Relaxed structures: P6/mmm TaB2(10-12) on Fm-3m K2PtCl6(100)

5 cells of TaB2(10-12) on 2 of K2PtCl6(100), with [4-2-2-3] along [011]; the film is strained by −0.9% and −2.7% in the plane and +0.8% along its normal. The learned potential PET-MAD placed the film on the substrate, for up to three pairs of terminations. DFT then relaxed up to 6 Å on each side of the interface, with the rest of the substrate held and the rest of the film rigid, and the same atoms of each slab alone.

The interface (80 B, 48 Cl, 16 K, 8 Pt and 40 Ta atoms), relaxed in r2SCAN+rVV10:
192
Lattice="6.8319 0 0 0 13.6638 0 0 0 44.8" pbc="T T F"
Cl 3.388 3.41 6.671
Cl 3.388 10.242 6.671
K 3.358 6.827 7.132
K 3.358 13.659 7.132
Cl 5.075 1.769 9.035
Pt 3.417 3.411 9.024
Cl 5.064 5.064 9.037
Cl 5.075 8.601 9.035
Pt 3.417 10.243 9.024
Cl 5.064 11.896 9.037
Cl 1.765 1.763 9.084
Cl 1.751 5.043 9.075
Cl 1.765 8.595 9.084
Cl 1.751 11.875 9.075
Cl 3.441 3.414 11.349
Cl 3.441 10.245 11.349
K 0.003 3.412 11.455
K 3.419 6.827 11.533
K 0.003 10.244 11.455
K 3.419 13.659 11.533
Cl 6.825 6.83 11.58
Cl 6.825 13.662 11.58
Pt 0 0 13.912
Cl 1.645 1.645 13.912
Cl 5.187 1.645 13.912
Cl 1.645 5.187 13.912
Cl 5.187 5.187 13.912
Pt 0 6.832 13.912
Cl 1.645 8.477 13.912
Cl 5.187 8.477 13.912
Cl 1.645 12.018 13.912
Cl 5.187 12.018 13.912
Cl 0 0 16.239
Cl 0 6.832 16.239
K 3.416 0 16.327
K 0 3.416 16.327
K 3.416 6.832 16.327
K 0 10.248 16.327
Cl 3.416 3.416 16.416
Cl 3.416 10.248 16.416
Cl 1.771 1.771 18.743
Cl 5.061 1.771 18.743
Pt 3.416 3.416 18.743
Cl 1.771 5.061 18.743
Cl 5.061 5.061 18.743
Cl 1.771 8.602 18.743
Cl 5.061 8.602 18.743
Pt 3.416 10.248 18.743
Cl 1.771 11.893 18.743
Cl 5.061 11.893 18.743
K 6.705 10.258 20.802
K 3.408 0.029 21.045
Cl 3.405 3.271 21.076
K 0.012 3.397 21.069
K 3.465 7.115 21.057
Cl 3.473 10.365 21.074
Cl 0.587 12.972 22.365
Cl 1.466 5.558 22.681
Cl 1.322 8.791 22.941
Cl 5.124 5.327 22.995
Pt 6.614 7.087 23.051
Cl 4.93 8.584 23.549
Cl 1.527 1.999 23.94
Cl 4.613 12.969 23.903
Pt 6.497 0.645 23.986
K 6.683 10.832 24.824
K 3.084 4.385 25.041
Cl 5.485 1.93 25.686
Cl 2.985 10.392 25.799
Cl 6.682 4.945 25.889
Cl 1.532 7.581 25.859
Cl 2.896 0.026 26.658
Ta 6.357 3.414 27.785
Ta 0.904 6.188 27.792
Ta 2.322 8.922 27.753
B 5.921 12.195 27.845
Ta 5.026 0.681 27.856
Ta 3.673 11.613 27.862
B 1.55 2.453 28.232
B 2.942 5.172 28.215
B 4.322 7.88 28.227
B 5.706 10.594 28.218
B 0.196 13.354 28.261
B 0.28 1.365 28.489
B 1.634 4.116 28.489
B 3.011 6.841 28.529
B 4.407 9.539 28.497
Ta 2.265 0.385 29.15
Ta 3.614 3.126 29.19
Ta 4.987 5.835 29.224
Ta 6.368 8.562 29.223
Ta 0.865 11.309 29.191
B 5.701 2.051 29.606
B 0.237 4.796 29.591
B 1.618 7.542 29.597
B 2.981 10.282 29.605
B 4.338 12.998 29.654
B 4.35 1.034 30.046
B 5.717 3.761 30.027
B 0.26 6.498 30.039
B 1.628 9.242 30.025
B 2.983 11.974 30.047
Ta 0.94 2.743 30.544
Ta 2.303 5.475 30.545
Ta 6.408 0.009 30.563
Ta 3.678 8.214 30.563
Ta 5.044 10.947 30.56
B 3.011 1.702 31.001
B 4.389 4.429 31.015
B 5.759 7.167 31.016
B 0.297 9.905 31.017
B 1.655 12.643 31.007
B 1.675 0.671 31.493
B 3.034 3.402 31.472
B 4.406 6.133 31.474
B 5.781 8.868 31.474
B 0.298 11.607 31.458
Ta 5.101 2.363 31.939
Ta 2.38 10.572 31.944
Ta 6.474 5.094 31.957
Ta 1.014 7.827 31.951
Ta 3.735 13.302 31.965
B 0.348 1.324 32.431
B 1.716 4.058 32.436
B 3.087 6.792 32.44
B 4.458 9.532 32.434
B 5.823 12.257 32.444
B 5.84 0.289 32.903
B 0.374 3.02 32.902
B 1.738 5.754 32.897
B 3.11 8.493 32.897
B 4.473 11.226 32.894
Ta 2.446 1.991 33.385
Ta 3.813 4.724 33.385
Ta 5.179 7.456 33.385
Ta 6.545 10.189 33.385
Ta 1.08 12.922 33.385
B 4.53 0.948 33.842
B 5.897 3.681 33.842
B 0.431 6.414 33.842
B 1.797 9.146 33.842
B 3.164 11.879 33.842
B 4.554 2.645 34.305
B 5.92 5.377 34.305
B 0.455 8.11 34.305
B 1.821 10.843 34.305
B 3.188 13.576 34.305
Ta 6.618 1.613 34.807
Ta 1.152 4.346 34.807
Ta 2.519 7.078 34.807
Ta 3.885 9.811 34.807
Ta 5.252 12.544 34.807
B 1.86 0.575 35.247
B 3.227 3.308 35.247
B 4.593 6.04 35.247
B 5.959 8.773 35.247
B 0.494 11.506 35.247
B 1.863 2.282 35.715
B 3.229 5.015 35.715
B 4.596 7.748 35.715
B 5.962 10.48 35.715
B 0.497 13.213 35.715
Ta 3.971 1.227 36.149
Ta 5.337 3.96 36.149
Ta 6.703 6.693 36.149
Ta 1.238 9.426 36.149
Ta 2.604 12.159 36.149
B 6.012 0.207 36.809
B 0.546 2.94 36.809
B 1.913 5.673 36.809
B 3.279 8.405 36.809
B 4.645 11.138 36.809
B 6.053 1.894 37.286
B 0.588 4.627 37.286
B 1.954 7.359 37.286
B 3.32 10.092 37.286
B 4.687 12.825 37.286
Ta 1.346 0.832 37.513
Ta 2.713 3.564 37.513
Ta 4.079 6.297 37.513
Ta 5.445 9.03 37.513
Ta 6.812 11.763 37.513
B 4.703 2.569 38.118
B 6.069 5.302 38.118
B 0.604 8.035 38.118
B 1.97 10.768 38.118
B 3.337 13.5 38.118
B 3.325 1.551 38.368
B 4.691 4.284 38.368
B 6.058 7.017 38.368
B 0.592 9.749 38.368
B 1.958 12.482 38.368

The strained slab of P6/mmm TaB2(10-12) alone (80 B and 40 Ta atoms), relaxed in r2SCAN+rVV10:
120
Lattice="6.8319 0 0 0 13.6638 0 0 0 24" pbc="T T F"
Ta 5.097 0.789 6.785
B 0.486 1.387 6.82
Ta 6.464 3.522 6.785
B 1.852 4.12 6.82
Ta 0.998 6.255 6.785
B 3.219 6.853 6.82
Ta 2.365 8.987 6.785
B 4.585 9.585 6.82
Ta 3.731 11.72 6.785
B 5.951 12.318 6.82
B 1.685 2.498 7.046
B 3.051 5.23 7.046
B 4.418 7.963 7.046
B 5.784 10.696 7.046
B 0.318 13.429 7.046
Ta 2.322 0.471 8.025
Ta 3.688 3.204 8.025
Ta 5.055 5.937 8.025
Ta 6.421 8.67 8.025
Ta 0.955 11.403 8.025
B 5.771 2.164 8.497
B 0.305 4.897 8.497
B 1.671 7.63 8.497
B 3.038 10.362 8.497
B 4.404 13.095 8.497
B 4.408 1.136 8.941
B 5.774 3.869 8.941
B 0.308 6.601 8.941
B 1.675 9.334 8.941
B 3.041 12.067 8.941
Ta 6.478 0.104 9.427
Ta 1.013 2.837 9.427
Ta 2.379 5.57 9.427
Ta 3.745 8.303 9.427
Ta 5.112 11.035 9.427
B 3.077 1.805 9.877
B 4.444 4.537 9.877
B 5.81 7.27 9.877
B 0.345 10.003 9.877
B 1.711 12.736 9.877
B 1.731 0.77 10.332
B 3.097 3.502 10.332
B 4.464 6.235 10.332
B 5.83 8.968 10.332
B 0.364 11.701 10.332
Ta 5.173 2.465 10.823
Ta 6.539 5.197 10.823
Ta 1.073 7.93 10.823
Ta 2.44 10.663 10.823
Ta 3.806 13.396 10.823
B 0.416 1.429 11.291
B 1.783 4.162 11.291
B 3.149 6.894 11.291
B 4.516 9.627 11.291
B 5.882 12.36 11.291
B 5.904 0.39 11.769
B 0.439 3.122 11.769
B 1.805 5.855 11.769
B 3.172 8.588 11.769
B 4.538 11.321 11.769
Ta 2.509 2.09 12.256
Ta 3.875 4.822 12.256
Ta 5.242 7.555 12.256
Ta 6.608 10.288 12.256
Ta 1.142 13.021 12.256
B 4.592 1.047 12.713
B 5.959 3.78 12.713
B 0.493 6.512 12.713
B 1.86 9.245 12.713
B 3.226 11.978 12.713
B 3.25 0.011 13.175
B 4.616 2.743 13.175
B 5.983 5.476 13.175
B 0.517 8.209 13.175
B 1.883 10.942 13.175
Ta 6.68 1.711 13.677
Ta 1.215 4.444 13.677
Ta 2.581 7.177 13.677
Ta 3.947 9.91 13.677
Ta 5.314 12.643 13.677
B 1.923 0.673 14.117
B 3.289 3.406 14.117
B 4.655 6.139 14.117
B 6.022 8.872 14.117
B 0.556 11.604 14.117
B 1.925 2.381 14.585
B 3.292 5.113 14.585
B 4.658 7.846 14.585
B 6.024 10.579 14.585
B 0.559 13.312 14.585
Ta 4.033 1.326 15.02
Ta 5.399 4.059 15.02
Ta 6.766 6.792 15.02
Ta 1.3 9.524 15.02
Ta 2.667 12.257 15.02
B 6.074 0.306 15.68
B 0.609 3.038 15.68
B 1.975 5.771 15.68
B 3.341 8.504 15.68
B 4.708 11.237 15.68
B 6.115 1.992 16.157
B 0.65 4.725 16.157
B 2.016 7.458 16.157
B 3.383 10.191 16.157
B 4.749 12.924 16.157
Ta 1.409 0.93 16.383
Ta 2.775 3.663 16.383
Ta 4.141 6.396 16.383
Ta 5.508 9.129 16.383
Ta 0.042 11.861 16.383
B 4.766 2.668 16.989
B 6.132 5.401 16.989
B 0.666 8.133 16.989
B 2.033 10.866 16.989
B 3.399 13.599 16.989
B 3.387 1.65 17.238
B 4.753 4.382 17.238
B 6.12 7.115 17.238
B 0.654 9.848 17.238
B 2.021 12.581 17.238

The interface (80 B, 48 Cl, 16 K, 8 Pt and 40 Ta atoms), relaxed in r2SCAN+rVV10:
192
Lattice="6.8319 0 0 0 13.6638 0 0 0 44.8" pbc="T T F"
Cl 3.388 3.41 6.654
Cl 3.388 10.242 6.654
K 3.358 6.827 7.114
K 3.358 13.659 7.114
Cl 5.075 1.769 9.018
Pt 3.417 3.411 9.006
Cl 5.064 5.064 9.019
Cl 5.075 8.601 9.018
Pt 3.417 10.243 9.006
Cl 5.064 11.896 9.019
Cl 1.765 1.763 9.067
Cl 1.751 5.043 9.057
Cl 1.765 8.595 9.067
Cl 1.751 11.875 9.057
Cl 3.441 3.414 11.332
Cl 3.441 10.245 11.332
K 0.003 3.412 11.438
K 0.003 10.244 11.438
K 3.419 6.827 11.515
K 3.419 13.659 11.515
Cl 6.825 6.83 11.562
Cl 6.825 13.662 11.562
Pt 0 0 13.895
Cl 1.645 1.645 13.895
Cl 5.187 1.645 13.895
Cl 1.645 5.187 13.895
Cl 5.187 5.187 13.895
Pt 0 6.832 13.895
Cl 1.645 8.477 13.895
Cl 5.187 8.477 13.895
Cl 1.645 12.018 13.895
Cl 5.187 12.018 13.895
Cl 0 0 16.221
Cl 0 6.832 16.221
K 3.416 0 16.31
K 0 3.416 16.31
K 3.416 6.832 16.31
K 0 10.248 16.31
Cl 3.416 3.416 16.398
Cl 3.416 10.248 16.398
Cl 1.771 1.771 18.725
Cl 5.061 1.771 18.725
Pt 3.416 3.416 18.725
Cl 1.771 5.061 18.725
Cl 5.061 5.061 18.725
Cl 1.771 8.602 18.725
Cl 5.061 8.602 18.725
Pt 3.416 10.248 18.725
Cl 1.771 11.893 18.725
Cl 5.061 11.893 18.725
K 3.137 6.847 20.993
K 6.804 10.477 21.01
Cl 6.732 0.081 21.078
K 6.798 3.247 21.127
Cl 3.462 3.402 21.06
Cl 3.464 10.232 21.059
K 3.456 0.007 21.164
Cl 6.143 6.641 21.553
Cl 1.606 5.177 23.213
Cl 1.433 8.405 23.195
Cl 1.722 12 23.371
Pt 0.137 0.02 23.619
Cl 1.913 1.51 23.551
Cl 5.177 12.204 23.71
Pt 6.757 6.705 23.768
Cl 5.456 1.724 23.98
Cl 5.023 8.197 24.216
Cl 5.24 5.035 24.313
K 0.096 10.283 25.03
K 0.688 3.412 25.417
Cl 0.906 6.634 26.01
Cl 3.331 0.115 26.448
B 1.849 0.856 27.49
B 3.383 3.497 27.648
B 4.726 6.234 27.663
B 6.097 9.008 27.701
B 0.669 11.713 27.672
B 2.014 2.506 27.911
B 3.386 5.203 27.927
B 4.749 7.947 27.919
B 6.123 10.69 27.947
B 0.614 13.41 27.873
Ta 6.779 6.941 28.375
Ta 4.067 1.482 28.543
Ta 5.384 4.206 28.54
Ta 2.685 12.377 28.547
Ta 1.303 9.69 28.556
B 6.16 0.412 28.821
B 0.684 3.154 28.804
B 2.066 5.874 28.828
B 3.42 8.612 28.789
B 4.791 11.35 28.811
B 6.198 2.103 29.262
B 0.727 4.848 29.265
B 2.092 7.569 29.27
B 3.465 10.305 29.276
B 4.834 13.034 29.321
Ta 1.425 1.081 29.91
Ta 2.772 3.802 29.912
Ta 4.138 6.552 29.925
Ta 5.503 9.267 29.932
Ta 0.054 12.015 29.919
B 3.506 0.033 30.316
B 4.883 2.772 30.328
B 6.238 5.514 30.285
B 0.762 8.216 30.292
B 2.142 10.95 30.335
B 3.517 1.74 30.797
B 4.88 4.477 30.786
B 6.244 7.2 30.778
B 0.774 9.931 30.79
B 2.144 12.669 30.794
Ta 5.579 0.705 31.294
Ta 0.11 3.44 31.288
Ta 1.475 6.169 31.295
Ta 2.834 8.894 31.295
Ta 4.211 11.636 31.307
B 2.189 2.398 31.767
B 3.56 5.131 31.768
B 4.92 7.859 31.77
B 6.29 10.591 31.771
B 0.825 13.33 31.771
B 0.835 1.367 32.228
B 2.201 4.095 32.23
B 3.566 6.827 32.233
B 4.929 9.561 32.237
B 6.3 12.298 32.233
Ta 2.913 0.322 32.678
Ta 4.275 3.062 32.675
Ta 5.642 5.79 32.673
Ta 0.174 8.52 32.675
Ta 1.544 11.253 32.678
B 6.348 2.023 33.181
B 0.882 4.756 33.181
B 2.249 7.489 33.181
B 3.615 10.221 33.181
B 4.981 12.954 33.181
B 5.017 0.981 33.65
B 6.383 3.714 33.65
B 0.918 6.446 33.65
B 2.284 9.179 33.65
B 3.651 11.912 33.65
Ta 1.624 2.677 34.139
Ta 2.99 5.41 34.139
Ta 4.357 8.143 34.139
Ta 5.723 10.876 34.139
Ta 0.258 13.608 34.139
B 3.702 1.638 34.585
B 5.069 4.37 34.585
B 6.435 7.103 34.585
B 0.969 9.836 34.585
B 2.336 12.569 34.585
B 2.353 0.605 35.048
B 3.719 3.338 35.048
B 5.085 6.071 35.048
B 6.452 8.804 35.048
B 0.986 11.536 35.048
Ta 5.792 2.3 35.515
Ta 0.327 5.033 35.515
Ta 1.693 7.766 35.515
Ta 3.059 10.499 35.515
Ta 4.426 13.231 35.515
B 1.025 1.268 36.004
B 2.391 4.001 36.004
B 3.758 6.734 36.004
B 5.124 9.467 36.004
B 6.49 12.199 36.004
B 6.492 0.244 36.471
B 1.026 2.977 36.471
B 2.392 5.709 36.471
B 3.759 8.442 36.471
B 5.125 11.175 36.471
Ta 3.14 1.92 36.88
Ta 4.507 4.653 36.88
Ta 5.873 7.386 36.88
Ta 0.407 10.119 36.88
Ta 1.774 12.851 36.88
B 5.123 0.928 37.675
B 6.489 3.66 37.675
B 1.024 6.393 37.675
B 2.39 9.126 37.675
B 3.757 11.859 37.675
B 5.187 2.603 37.846
B 6.554 5.336 37.846
B 1.088 8.069 37.846
B 2.454 10.801 37.846
B 3.821 13.534 37.846
Ta 0.442 1.559 38.193
Ta 1.809 4.292 38.193
Ta 3.175 7.025 38.193
Ta 4.541 9.758 38.193
Ta 5.908 12.49 38.193

The strained slab of P6/mmm TaB2(10-12) alone (80 B and 40 Ta atoms), relaxed in r2SCAN+rVV10:
120
Lattice="6.8319 0 0 0 13.6638 0 0 0 24" pbc="T T F"
B 2.061 0.756 6.708
B 3.427 3.488 6.708
B 4.793 6.221 6.708
B 6.16 8.954 6.708
B 0.694 11.687 6.708
B 2.058 2.465 6.964
B 3.424 5.198 6.964
B 4.79 7.93 6.964
B 6.157 10.663 6.964
B 0.691 13.396 6.964
Ta 4.066 1.46 7.578
Ta 5.432 4.192 7.578
Ta 6.798 6.925 7.578
Ta 1.333 9.658 7.578
Ta 2.699 12.391 7.578
B 6.186 0.4 7.834
B 0.721 3.133 7.834
B 2.087 5.866 7.834
B 3.454 8.599 7.834
B 4.82 11.332 7.834
B 6.227 2.091 8.315
B 0.761 4.824 8.315
B 2.128 7.556 8.315
B 3.494 10.289 8.315
B 4.861 13.022 8.315
Ta 1.431 1.068 8.961
Ta 2.797 3.801 8.961
Ta 4.164 6.534 8.961
Ta 5.53 9.267 8.961
Ta 0.065 11.999 8.961
B 3.537 0.015 9.36
B 4.903 2.747 9.36
B 6.27 5.48 9.36
B 0.804 8.213 9.36
B 2.17 10.946 9.36
B 3.539 1.723 9.828
B 4.905 4.456 9.828
B 6.272 7.189 9.828
B 0.806 9.921 9.828
B 2.173 12.654 9.828
Ta 5.601 0.687 10.345
Ta 0.135 3.42 10.345
Ta 1.502 6.152 10.345
Ta 2.868 8.885 10.345
Ta 4.234 11.618 10.345
B 2.218 2.381 10.812
B 3.585 5.114 10.812
B 4.951 7.847 10.812
B 6.317 10.58 10.812
B 0.852 13.313 10.812
B 0.862 1.349 11.277
B 2.228 4.081 11.277
B 3.594 6.814 11.277
B 4.961 9.547 11.277
B 6.327 12.28 11.277
Ta 2.935 0.309 11.716
Ta 4.301 3.042 11.716
Ta 5.668 5.774 11.716
Ta 0.202 8.507 11.716
Ta 1.569 11.24 11.716
B 6.375 2.01 12.225
B 0.909 4.742 12.225
B 2.276 7.475 12.225
B 3.642 10.208 12.225
B 5.009 12.941 12.225
B 5.044 0.967 12.694
B 6.411 3.7 12.694
B 0.945 6.433 12.694
B 2.312 9.165 12.694
B 3.678 11.898 12.694
Ta 1.651 2.664 13.182
Ta 3.017 5.396 13.182
Ta 4.384 8.129 13.182
Ta 5.75 10.862 13.182
Ta 0.285 13.595 13.182
B 3.729 1.624 13.628
B 5.096 4.357 13.628
B 6.462 7.09 13.628
B 0.997 9.822 13.628
B 2.363 12.555 13.628
B 2.38 0.592 14.092
B 3.746 3.324 14.092
B 5.113 6.057 14.092
B 6.479 8.79 14.092
B 1.014 11.523 14.092
Ta 5.819 2.287 14.558
Ta 0.354 5.019 14.558
Ta 1.72 7.752 14.558
Ta 3.086 10.485 14.558
Ta 4.453 13.217 14.558
B 1.052 1.254 15.047
B 2.418 3.987 15.047
B 3.785 6.72 15.047
B 5.151 9.453 15.047
B 6.518 12.185 15.047
B 6.519 0.23 15.514
B 1.053 2.963 15.514
B 2.42 5.695 15.514
B 3.786 8.428 15.514
B 5.152 11.161 15.514
Ta 3.167 1.907 15.923
Ta 4.534 4.639 15.923
Ta 5.9 7.372 15.923
Ta 0.434 10.105 15.923
Ta 1.801 12.838 15.923
B 5.15 0.914 16.718
B 6.516 3.647 16.718
B 1.051 6.379 16.718
B 2.417 9.112 16.718
B 3.784 11.845 16.718
B 5.214 2.589 16.89
B 6.581 5.322 16.89
B 1.115 8.055 16.89
B 2.482 10.787 16.89
B 3.848 13.52 16.89
Ta 0.469 1.546 17.236
Ta 1.836 4.278 17.236
Ta 3.202 7.011 17.236
Ta 4.569 9.744 17.236
Ta 5.935 12.477 17.236
